Relaxed point defects in NaMg4Al5BeZn5Li4Te20 (I-4)

Each is one defect in a periodic cell, named by the atoms that it adds and removes. Nearby atoms may have rearranged, and its site needn't be the most stable one. Unless it was free, the lattice is the bulk crystal's, which may come from another functional.

Al in place of one Be atom (Al11BeLi8Mg8Na2Te40Zn10, charge +1), loosely relaxed in r2SCAN:
80
Lattice="0 0 12.1337 14.1511 0 0 0 14.1511 0" pbc="T T T"
Mg 2.917 5.581 0.01
Al 7.074 7.074 -0.001
Mg 11.229 8.565 0.011
Na 0.002 14.146 0.009
Te 6.356 2.097 1.536
Te 10.748 3.567 1.515
Te 3.398 10.583 1.516
Te 7.792 12.053 1.537
Te 2.395 0.738 1.56
Te 0.615 4.982 1.577
Te 5.105 6.293 1.571
Te 9.04 7.855 1.574
Te 13.532 9.167 1.575
Te 11.755 13.416 1.557
Zn 7.074 -0.001 3.034
Zn 11.258 1.383 2.962
Li 9.838 5.655 3.004
Al -0.001 7.076 3.033
Li 4.314 8.495 3.004
Zn 2.889 12.769 2.962
Li 1.42 2.761 3.063
Zn 5.691 4.184 3.102
Zn 8.456 9.967 3.104
Li 12.732 11.39 3.059
Te 9.172 0.717 4.529
Te 13.369 1.966 4.492
Te 7.813 4.676 4.503
Te 12.059 6.457 4.491
Te 2.092 7.693 4.489
Te 6.338 9.47 4.509
Te 10.644 10.476 4.547
Te 0.78 12.183 4.495
Te 4.975 13.432 4.53
Te 3.507 3.676 4.551
Al -0.001 0 6.067
Mg 4.238 1.49 6.138
Al 8.417 2.743 6.084
Mg 12.659 4.154 6.056
Al 2.793 5.674 6.1
Na 7.077 7.07 6.051
Al 11.354 8.476 6.098
Mg 1.492 9.995 6.057
Al 5.732 11.406 6.085
Mg 9.912 12.659 6.138
Te 1.975 0.773 7.622
Te 10.454 3.49 7.598
Te 0.724 4.972 7.609
Te 13.423 9.177 7.608
Te 3.694 10.663 7.6
Te 12.174 13.377 7.623
Te 6.497 1.981 7.72
Te 4.708 6.337 7.659
Te 9.439 7.817 7.661
Te 7.651 12.169 7.72
Zn 9.937 5.669 9.03
Zn 4.209 8.483 9.031
Be 7.076 0 9.099
Li 11.313 1.379 9.116
Li 5.698 4.237 9.081
Zn -0.001 7.074 9.1
Li 8.454 9.916 9.083
Li 2.841 12.774 9.116
Zn 1.405 2.862 9.17
Zn 12.742 11.286 9.168
Te 9.059 0.575 10.477
Te 13.411 2.364 10.542
Te 0.742 11.779 10.534
Te 5.094 13.575 10.481
Te 3.586 3.381 10.599
Te 7.848 5.099 10.577
Te 12.047 6.347 10.591
Te 2.101 7.8 10.592
Te 6.301 9.051 10.576
Te 10.565 10.77 10.602
Al 4.33 1.342 12.115
Mg 8.565 2.835 12.06
Al 12.748 4.279 12.101
Al 1.401 9.868 12.1
Mg 5.584 11.313 12.061
Al 9.819 12.809 12.116

Mg in place of one Na atom (Al20Be4Li16Mg17Na3Te80Zn20, charge +1), relaxed in r2SCAN:
160
Lattice="0 14.1511 -12.1337 14.1511 0 -12.1337 -14.1511 0 -12.1337" pbc="T T T"
Te 0.76 12.168 -31.881
Mg 1.497 9.9 -30.389
Mg -4.23 12.644 -30.245
Te -0.72 9.162 -28.786
Te 3.671 10.654 -28.82
Te -1.975 13.372 -28.754
Te -6.503 12.158 -28.671
Zn 4.198 8.476 -27.377
Zn 0.004 7.061 -27.292
Li -5.669 9.892 -27.319
Li 2.827 12.751 -27.271
Be 7.075 14.15 -27.307
Zn -1.396 11.264 -27.213
Te -9.077 13.568 -25.936
Te 5.096 13.584 -25.918
Te -2.082 6.278 -25.798
Te 2.101 7.795 -25.804
Te 6.305 9.053 -25.835
Te -3.569 10.73 -25.773
Te 0.741 11.756 -25.833
Al -7.075 7.075 -24.262
Mg -8.555 11.305 -24.343
Mg 5.61 11.318 -24.338
Al -4.315 12.791 -24.288
Al 9.875 12.811 -24.33
Al -1.338 4.277 -24.206
Mg 2.846 5.594 -24.194
Mg -2.831 8.541 -24.198
Al 1.361 9.835 -24.247
Te 2.269 0.684 -22.769
Te 3.422 10.58 -22.763
Te 11.885 13.467 -22.769
Te -3.405 3.558 -22.744
Te 5.103 6.303 -22.701
Te -5.096 7.846 -22.701
Te 9.048 7.848 -22.7
Te -10.744 10.592 -22.743
Te -6.354 12.05 -22.732
Te 7.873 12.066 -22.739
Te -2.393 13.411 -22.703
Te 0.584 5.072 -22.599
Te -0.567 9.056 -22.618
Zn -2.848 1.416 -21.279
Li -1.398 11.325 -21.264
Zn -11.3 12.735 -21.278
Zn 2.889 12.754 -21.323
Li 1.402 2.82 -21.24
Zn 5.671 4.204 -21.156
Li -4.247 5.682 -21.202
Be 0 7.078 -21.229
Li -9.902 8.467 -21.202
Li 4.259 8.48 -21.216
Zn 8.482 9.948 -21.156
Zn -5.674 9.953 -21.159
Li 12.753 11.33 -21.239
Zn -7.088 14.149 -21.244
Te 1.994 7.647 -19.863
Te -6.334 4.676 -19.772
Te 7.81 4.676 -19.77
Te -1.982 6.514 -19.841
Te -12.167 7.635 -19.841
Te -7.814 9.475 -19.772
Te 6.343 9.476 -19.77
Te 0.781 12.175 -19.782
Te 4.99 13.43 -19.75
Te -4.946 0.701 -19.748
Te -0.756 1.982 -19.748
Te 3.501 3.671 -19.709
Te -3.496 10.479 -19.717
Te 10.653 10.478 -19.709
Te -9.202 13.45 -19.747
Mg -1.494 4.249 -18.256
Mg 1.507 9.92 -18.29
Al 0.001 -0.001 -18.176
Al 8.422 2.747 -18.185
Al -5.705 2.752 -18.193
Al -11.396 5.705 -18.21
Al 2.748 5.729 -18.217
Na -7.075 7.075 -18.201
Na 7.076 7.075 -18.2
Al -2.752 8.443 -18.21
Al 11.405 8.42 -18.217
Al -8.443 11.398 -18.192
Al 5.731 11.404 -18.183
Mg 4.232 1.505 -18.11
Mg -4.249 12.654 -18.148
Te -3.669 3.497 -16.687
Te 10.481 3.498 -16.693
Te -13.447 4.946 -16.655
Te 0.721 4.988 -16.651
Te -0.701 9.203 -16.654
Te 3.673 10.653 -16.691
Te -1.982 13.392 -16.655
Te 1.977 0.777 -16.62
Te -7.634 1.982 -16.561
Te -9.474 6.336 -16.629
Te 4.676 6.342 -16.63
Te -4.675 7.815 -16.63
Te 9.477 7.808 -16.63
Te -6.514 12.168 -16.561
Te 6.506 1.993 -16.538
Be -7.072 0.001 -15.172
Li 11.334 1.398 -15.162
Li -8.466 4.248 -15.201
Li 5.671 4.258 -15.185
Zn -4.197 5.674 -15.243
Zn 9.95 5.669 -15.245
Zn -0.002 7.089 -15.157
Zn 4.204 8.481 -15.245
Li -5.683 9.902 -15.2
Li 2.819 12.749 -15.157
Li -2.824 1.399 -15.138
Zn -12.732 2.848 -15.125
Zn 1.397 2.886 -15.08
Zn -1.417 11.301 -15.123
Te -5.093 0.568 -13.784
Te 9.08 0.582 -13.803
Te -0.739 2.394 -13.698
Te -10.59 3.405 -13.659
Te -6.303 5.097 -13.701
Te 7.849 5.103 -13.701
Te -2.1 6.354 -13.67
Te 2.086 7.871 -13.663
Te 6.304 9.048 -13.7
Te -3.559 10.744 -13.657
Te 13.47 2.267 -13.633
Te 3.571 3.42 -13.64
Te 0.683 11.882 -13.631
Al -9.871 1.339 -12.196
Al 4.317 1.359 -12.155
Mg -5.607 2.832 -12.203
Mg 8.557 2.845 -12.209
Na 0.001 -0.001 -12.134
Al -1.359 4.316 -12.113
Mg 2.833 5.608 -12.065
Al -7.075 7.075 -12.14
Mg -2.845 8.555 -12.058
Al 1.34 9.872 -12.071
Te 2.395 0.739 -10.57
Te -7.87 2.085 -10.604
Te 6.357 2.1 -10.598
Te -3.42 3.57 -10.628
Te 5.098 6.304 -10.567
Te 0.569 5.093 -10.483
Te -0.582 9.077 -10.464
Zn -2.885 1.396 -9.188
Zn 7.091 0.001 -9.111
Li 1.402 2.825 -9.13
Li -4.257 5.67 -9.082
Be 0.002 7.072 -9.095
Zn 5.676 4.197 -9.025
Te -1.993 6.503 -7.73
Te -4.987 0.72 -7.616
Te -0.777 1.975 -7.648
Te 3.499 3.668 -7.581
Mg -1.505 4.23 -6.157
Al 0.001 -0.001 -6.093
Mg 4.251 1.494 -6.011
Te 1.984 0.756 -4.521
Mg 0.001 0 0.001

Li in place of one Zn atom (Al20Be4Li17Mg16Na4Te80Zn19, charge -1), relaxed in r2SCAN:
160
Lattice="0 14.1511 -12.1337 14.1511 0 -12.1337 -14.1511 0 -12.1337" pbc="T T T"
Te 0.772 12.171 -31.909
Mg 1.5 9.915 -30.418
Mg -4.235 12.655 -30.261
Al 0.004 14.145 -30.34
Te -0.717 9.177 -28.803
Te 3.677 10.642 -28.826
Te -1.976 13.378 -28.77
Te -6.504 12.164 -28.68
Zn 4.201 8.472 -27.373
Zn -0.001 7.076 -27.3
Li -5.659 9.905 -27.325
Li 2.829 12.733 -27.277
Zn -1.397 11.277 -27.229
Te -9.07 13.575 -25.929
Te 5.088 13.578 -25.923
Te -2.102 6.36 -25.798
Te 2.1 7.791 -25.799
Te 6.303 9.051 -25.833
Te -3.567 10.753 -25.775
Te 0.738 11.754 -25.833
Al -7.071 7.08 -24.262
Al 7.07 7.071 -24.262
Mg -8.574 11.302 -24.345
Mg 5.579 11.309 -24.34
Al -4.32 12.808 -24.287
Al 9.836 12.785 -24.298
Al -1.349 4.323 -24.243
Mg 2.839 5.574 -24.185
Mg -2.842 8.576 -24.184
Al 1.347 9.828 -24.244
Te -3.403 3.573 -22.754
Te 3.401 10.578 -22.754
Te 2.39 0.738 -22.703
Te 5.095 6.303 -22.695
Te -5.097 7.848 -22.692
Te 9.037 7.856 -22.692
Te -10.735 10.599 -22.741
Te -6.359 12.056 -22.74
Te 7.795 12.053 -22.735
Te -2.39 13.414 -22.703
Te 11.752 13.41 -22.703
Te 0.57 5.088 -22.603
Te -0.571 9.064 -22.604
Zn -2.88 1.39 -21.31
Li 12.75 11.318 -21.266
Zn -11.266 12.757 -21.308
Zn 2.88 12.762 -21.312
Li 1.404 2.82 -21.247
Zn 5.681 4.191 -21.161
Li -4.243 5.676 -21.202
Be 0 7.076 -21.211
Li -9.896 8.479 -21.221
Li 4.243 8.475 -21.202
Zn -5.682 9.962 -21.16
Zn 8.464 9.956 -21.157
Li -1.405 11.331 -21.248
Te -12.165 7.645 -19.865
Te -0.78 1.962 -19.775
Te -6.335 4.678 -19.764
Te 7.813 4.687 -19.764
Te -1.995 6.515 -19.847
Te 1.995 7.636 -19.847
Te -7.814 9.465 -19.765
Te 6.334 9.473 -19.763
Te 0.78 12.19 -19.778
Te -4.977 0.72 -19.733
Te 3.524 3.659 -19.726
Te -3.524 10.492 -19.727
Te 10.647 10.477 -19.714
Te -9.172 13.434 -19.729
Te 4.977 13.431 -19.733
Mg -1.463 4.237 -18.267
Mg 1.462 9.915 -18.269
Al -5.71 2.761 -18.17
Al 8.419 2.756 -18.182
Al -11.399 5.728 -18.225
Al 2.741 5.688 -18.207
Na -7.068 7.072 -18.194
Na 7.067 7.08 -18.193
Al 11.397 8.424 -18.224
Al -2.741 8.464 -18.208
Al -8.42 11.395 -18.182
Al 5.708 11.391 -18.17
Mg 4.225 1.497 -18.123
Mg -4.226 12.654 -18.124
Te -3.669 3.519 -16.687
Te 10.474 3.508 -16.692
Te 0.738 4.927 -16.703
Te -13.436 4.976 -16.67
Te -0.738 9.226 -16.703
Te 3.667 10.634 -16.687
Te 1.98 0.732 -16.632
Te -9.473 6.338 -16.636
Te 4.679 6.342 -16.636
Te -4.68 7.81 -16.639
Te 9.472 7.814 -16.635
Te -1.981 13.419 -16.632
Te -7.648 1.988 -16.546
Te 6.499 1.994 -16.539
Te -6.499 12.157 -16.54
Be -7.076 0 -15.165
Be 7.075 0 -15.17
Li -2.813 1.418 -15.151
Li -8.492 4.247 -15.192
Li 5.658 4.263 -15.183
Zn -4.191 5.693 -15.195
Zn 9.949 5.679 -15.239
Li 0.005 7.078 -15.169
Zn 4.191 8.461 -15.194
Li -5.658 9.889 -15.183
Li 2.812 12.734 -15.15
Li 11.322 1.417 -15.142
Zn -12.755 2.876 -15.096
Zn 1.383 2.883 -15.141
Zn -1.384 11.269 -15.14
Te -5.082 0.576 -13.796
Te 9.062 0.572 -13.789
Te -0.733 2.395 -13.695
Te 13.413 2.398 -13.699
Te -6.342 5.097 -13.703
Te 7.848 5.101 -13.698
Te 6.342 9.056 -13.702
Te 0.733 11.757 -13.694
Te -10.584 3.399 -13.643
Te 3.557 3.406 -13.649
Te -2.147 6.339 -13.634
Te 2.149 7.814 -13.631
Te -3.557 10.745 -13.648
Al -9.832 1.344 -12.153
Al 4.315 1.366 -12.165
Mg 8.572 2.842 -12.207
Mg -5.579 2.85 -12.213
Na 0.004 0.007 -12.139
Al -1.388 4.335 -12.128
Mg 2.838 5.611 -12.068
Mg -2.84 8.538 -12.068
Al 1.386 9.817 -12.126
Na -0.004 14.144 -12.138
Te 2.397 0.742 -10.571
Te -7.792 2.098 -10.607
Te 6.356 2.099 -10.602
Te -3.417 3.552 -10.609
Te 5.112 6.295 -10.559
Te 0.56 5.08 -10.488
Te -0.562 9.07 -10.488
Zn -2.886 1.395 -9.175
Zn -7.077 0.001 -9.102
Zn 7.075 0.001 -9.1
Li 1.399 2.832 -9.132
Li -4.256 5.671 -9.087
Be -0.002 7.075 -9.123
Zn 5.685 4.196 -9.024
Te -1.989 6.505 -7.73
Te -4.98 0.717 -7.595
Te -0.774 1.979 -7.642
Te 3.502 3.674 -7.58
Al -0.005 0.005 -6.073
Mg -1.501 4.235 -6.149
Mg 4.234 1.497 -5.994
Te 1.974 0.773 -4.502

Li in place of one Mg atom (Al20Be4Li17Mg15Na4Te80Zn20, charge -1), relaxed in r2SCAN:
160
Lattice="0 14.1511 -12.1337 14.1511 0 -12.1337 -14.1511 0 -12.1337" pbc="T T T"
Te 0.777 12.185 -31.907
Mg 1.5 9.928 -30.422
Mg -4.245 12.656 -30.251
Al -0.001 14.145 -30.337
Te -0.713 9.183 -28.804
Te 3.676 10.653 -28.829
Te -1.977 13.38 -28.765
Te -6.505 12.172 -28.67
Zn 4.195 8.479 -27.383
Zn -0.003 7.078 -27.304
Li -5.704 9.891 -27.293
Li 2.821 12.75 -27.285
Zn -1.411 11.271 -27.218
Te -9.041 13.568 -25.913
Te 5.087 13.58 -25.924
Te -2.102 6.362 -25.802
Te 2.101 7.795 -25.804
Te 6.302 9.051 -25.835
Te -3.578 10.76 -25.772
Te 0.737 11.755 -25.837
Li -8.593 11.316 -24.359
Al -1.349 4.325 -24.253
Mg 5.578 11.31 -24.341
Al 9.831 12.802 -24.287
Mg 2.844 5.575 -24.197
Mg -2.862 8.58 -24.192
Al 1.347 9.828 -24.249
Al -4.349 12.799 -24.249
Te -3.397 3.578 -22.755
Te -10.724 10.571 -22.785
Te 3.401 10.577 -22.756
Te -6.396 12.04 -22.773
Te 2.411 0.741 -22.708
Te 5.103 6.3 -22.699
Te -5.111 7.852 -22.705
Te 9.049 7.851 -22.701
Te 7.794 12.055 -22.732
Te -2.38 13.419 -22.706
Te 11.757 13.418 -22.701
Te 0.574 5.085 -22.611
Te -0.577 9.065 -22.614
Zn -11.266 12.71 -21.37
Zn -2.878 1.402 -21.308
Li 1.409 2.81 -21.265
Li -1.403 11.333 -21.252
Li 12.752 11.329 -21.251
Zn 2.883 12.754 -21.303
Zn -7.057 14.109 -21.273
Zn 5.685 4.177 -21.171
Li -4.256 5.69 -21.226
Be 0 7.076 -21.235
Li -9.899 8.509 -21.233
Li 4.256 8.476 -21.212
Zn -5.688 10.006 -21.204
Zn 8.473 9.957 -21.155
Te -1.989 6.503 -19.858
Te 1.989 7.647 -19.857
Te -12.16 7.651 -19.861
Te -0.772 1.977 -19.767
Te -6.334 4.686 -19.777
Te 7.81 4.685 -19.766
Te -7.798 9.472 -19.767
Te 6.339 9.475 -19.766
Te 0.778 12.174 -19.764
Te -9.179 13.426 -19.759
Te -4.973 0.726 -19.735
Te 3.503 3.672 -19.719
Te -3.503 10.474 -19.718
Te 10.648 10.481 -19.709
Te 4.977 13.436 -19.73
Mg -1.494 4.236 -18.272
Mg 1.513 9.917 -18.264
Al 8.427 2.749 -18.191
Al -5.73 2.764 -18.183
Al -11.401 5.729 -18.224
Al 2.76 5.721 -18.219
Na -7.07 7.08 -18.205
Na 7.074 7.079 -18.192
Al -2.751 8.433 -18.222
Al 11.398 8.426 -18.216
Al -8.427 11.403 -18.201
Al 5.727 11.398 -18.167
Mg 4.237 1.48 -18.149
Mg -4.232 12.653 -18.137
Te -3.673 3.505 -16.691
Te 10.475 3.502 -16.693
Te -13.432 4.974 -16.666
Te 0.719 4.98 -16.665
Te -0.715 9.177 -16.667
Te 3.683 10.639 -16.679
Te 1.976 0.778 -16.638
Te 6.5 1.989 -16.551
Te -9.47 6.343 -16.639
Te 4.678 6.336 -16.633
Te -4.675 7.813 -16.632
Te 9.474 7.819 -16.629
Te -6.502 12.162 -16.551
Te -1.976 13.374 -16.636
Te -7.643 2.001 -16.547
Be 7.076 0 -15.175
Li 11.331 1.402 -15.152
Li -8.48 4.257 -15.186
Li 5.677 4.255 -15.19
Zn -4.192 5.679 -15.24
Zn 9.947 5.677 -15.242
Zn 0.02 7.088 -15.152
Zn 4.255 8.472 -15.2
Li -5.672 9.901 -15.191
Be -7.101 0.011 -15.14
Li -2.828 1.402 -15.14
Zn -12.743 2.878 -15.09
Zn 1.4 2.883 -15.095
Zn -1.387 11.274 -15.083
Li 2.863 12.747 -15.109
Te -5.078 0.572 -13.784
Te 9.064 0.573 -13.792
Te -0.735 2.399 -13.702
Te 13.415 2.396 -13.703
Te -6.297 5.098 -13.698
Te 7.855 5.088 -13.7
Te -2.096 6.357 -13.669
Te 2.105 7.811 -13.661
Te 6.298 9.074 -13.67
Te 0.739 11.752 -13.697
Te -10.581 3.413 -13.645
Te 3.573 3.406 -13.642
Te -3.575 10.751 -13.645
Al -9.817 1.321 -12.193
Al 4.323 1.356 -12.152
Mg -5.584 2.827 -12.202
Mg 8.577 2.845 -12.208
Al 7.067 7.102 -12.172
Na -14.139 -0.001 -12.133
Na 0.003 0.002 -12.137
Al -1.348 4.324 -12.111
Mg 2.848 5.601 -12.063
Al -7.076 7.073 -12.134
Mg -2.839 8.572 -12.059
Al 1.374 9.847 -12.075
Te 2.397 0.736 -10.566
Te -7.797 2.092 -10.605
Te 6.359 2.105 -10.599
Te -3.399 3.573 -10.622
Te 5.106 6.308 -10.574
Te 0.578 5.087 -10.476
Te -0.587 9.061 -10.475
Zn -2.877 1.39 -9.175
Zn 7.075 0.008 -9.096
Li 1.407 2.824 -9.117
Li -4.254 5.672 -9.08
Be -0.002 7.08 -9.101
Zn 5.675 4.218 -9.036
Te -1.991 6.502 -7.72
Te -4.975 0.717 -7.606
Te -0.77 1.975 -7.633
Te 3.508 3.674 -7.574
Al 0.004 0.002 -6.062
Mg -1.497 4.231 -6.14
Mg 4.236 1.499 -5.981
Te 1.977 0.765 -4.491

Li in place of one Be atom (Al20Be3Li17Mg16Na4Te80Zn20, charge -1), relaxed in r2SCAN:
160
Lattice="0 14.1511 -12.1337 14.1511 0 -12.1337 -14.1511 0 -12.1337" pbc="T T T"
Te 0.776 12.185 -31.901
Mg 1.493 9.926 -30.404
Mg -4.233 12.663 -30.277
Te -0.72 9.182 -28.796
Te 3.684 10.649 -28.834
Te -1.984 13.397 -28.787
Te -6.492 12.17 -28.686
Zn 4.169 8.473 -27.365
Zn -0.001 7.076 -27.288
Li -5.684 9.898 -27.341
Li 2.856 12.784 -27.338
Zn -1.397 11.303 -27.238
Te 0.774 11.834 -25.934
Te -9.057 13.568 -25.915
Te 5.087 13.578 -25.927
Te -2.083 6.321 -25.799
Te 2.082 7.829 -25.799
Te 6.275 9.052 -25.818
Te -3.597 10.778 -25.826
Na 0.001 0.005 -24.263
Al -1.294 4.234 -24.299
Al -7.055 7.08 -24.257
Al 7.053 7.072 -24.257
Al 1.293 9.916 -24.299
Mg -8.564 11.309 -24.325
Mg 5.555 11.312 -24.329
Al -4.325 12.802 -24.293
Al 9.834 12.81 -24.28
Na -0.001 14.146 -24.265
Mg 2.822 5.55 -24.248
Mg -2.824 8.6 -24.247
Te -3.373 3.57 -22.778
Te -10.75 10.564 -22.754
Te 3.372 10.582 -22.777
Te 2.405 0.722 -22.704
Te 0.628 4.918 -22.729
Te 5.072 6.298 -22.716
Te -5.075 7.855 -22.714
Te 9.04 7.853 -22.7
Te -0.63 9.234 -22.729
Te -6.349 12.051 -22.725
Te 7.793 12.054 -22.738
Te -2.405 13.433 -22.704
Te 11.756 13.421 -22.688
Zn -2.869 1.421 -21.309
Li 1.418 2.8 -21.25
Li 12.758 11.333 -21.256
Li -1.42 11.354 -21.252
Zn -11.264 12.745 -21.311
Zn 2.868 12.731 -21.309
Zn 5.654 4.208 -21.16
Li -4.277 5.657 -21.217
Li 0 7.077 -21.233
Li -9.894 8.469 -21.212
Li 4.277 8.495 -21.216
Zn -5.656 9.946 -21.159
Zn 8.482 9.964 -21.156
Te -12.164 7.652 -19.853
Te -0.78 2.002 -19.752
Te -6.355 4.671 -19.764
Te 7.806 4.682 -19.78
Te -7.807 9.47 -19.779
Te 6.355 9.481 -19.763
Te 0.778 12.15 -19.753
Te -4.974 0.727 -19.743
Te 3.506 3.704 -19.691
Te -2.159 6.447 -19.739
Te 2.158 7.706 -19.739
Te -3.507 10.448 -19.691
Te 10.663 10.478 -19.714
Te -9.175 13.434 -19.73
Te 4.973 13.424 -19.743
Al -0.005 0.022 -18.211
Al -5.726 2.751 -18.174
Al 8.417 2.76 -18.188
Mg -1.526 4.253 -18.221
Al -11.404 5.724 -18.214
Al 2.841 5.783 -18.169
Na -7.071 7.075 -18.204
Na 7.07 7.076 -18.203
Al -2.842 8.37 -18.169
Al 11.403 8.428 -18.214
Mg 1.525 9.9 -18.221
Al -8.418 11.393 -18.187
Al 5.726 11.401 -18.174
Al 0.003 14.131 -18.211
Mg 4.235 1.521 -18.139
Mg -4.237 12.631 -18.14
Te 1.974 0.801 -16.65
Te 10.467 3.505 -16.701
Te -13.432 4.97 -16.663
Te 0.754 4.995 -16.669
Te -0.756 9.16 -16.67
Te -1.976 13.352 -16.65
Te -7.659 1.981 -16.553
Te -3.703 3.479 -16.641
Te -9.473 6.346 -16.635
Te 9.472 7.806 -16.635
Te 3.702 10.673 -16.64
Te 6.503 1.989 -16.541
Te 4.758 6.302 -16.533
Te -4.759 7.851 -16.534
Te -6.503 12.164 -16.541
Be -7.076 0 -15.167
Be 7.075 0 -15.167
Li 11.293 1.369 -15.205
Li -8.467 4.253 -15.209
Zn -4.228 5.68 -15.23
Zn 9.98 5.679 -15.231
Zn -0.001 7.077 -15.18
Zn 4.227 8.474 -15.229
Li -2.822 1.391 -15.126
Zn -12.755 2.848 -15.105
Zn 1.397 2.906 -15.104
Li 5.707 4.219 -15.129
Li -5.708 9.934 -15.129
Zn -1.398 11.247 -15.103
Li 2.822 12.761 -15.125
Te -5.095 0.583 -13.782
Te 9.064 0.573 -13.793
Te 13.376 2.317 -13.801
Te -0.73 2.398 -13.699
Te -10.555 3.373 -13.694
Te -6.322 5.092 -13.681
Te 7.875 5.101 -13.684
Te -2.107 6.357 -13.672
Te 2.106 7.796 -13.671
Te 6.321 9.059 -13.681
Te 0.73 11.755 -13.699
Te 3.572 3.392 -13.634
Te -3.573 10.76 -13.633
Al -9.827 1.35 -12.16
Mg -5.588 2.843 -12.192
Mg 8.595 2.84 -12.195
Al 4.316 1.342 -12.147
Al -1.353 4.328 -12.12
Mg 2.848 5.582 -12.064
Mg -2.851 8.569 -12.064
Al 1.351 9.824 -12.12
Te 2.394 0.732 -10.555
Te -7.803 2.103 -10.592
Te 6.357 2.099 -10.605
Te -3.403 3.589 -10.621
Te 5.107 6.298 -10.567
Te 0.574 5.089 -10.481
Te -0.577 9.064 -10.481
Zn -2.888 1.409 -9.177
Zn -7.077 0.002 -9.099
Zn 7.075 0.001 -9.101
Li 1.392 2.819 -9.122
Li -4.258 5.683 -9.078
Be -0.001 7.076 -9.1
Zn 5.668 4.188 -9.023
Te -1.988 6.501 -7.72
Te -4.978 0.719 -7.596
Te -0.778 1.969 -7.633
Te 3.487 3.674 -7.58
Mg -1.494 4.228 -6.136
Mg 4.232 1.488 -6.009
Te 1.983 0.754 -4.52
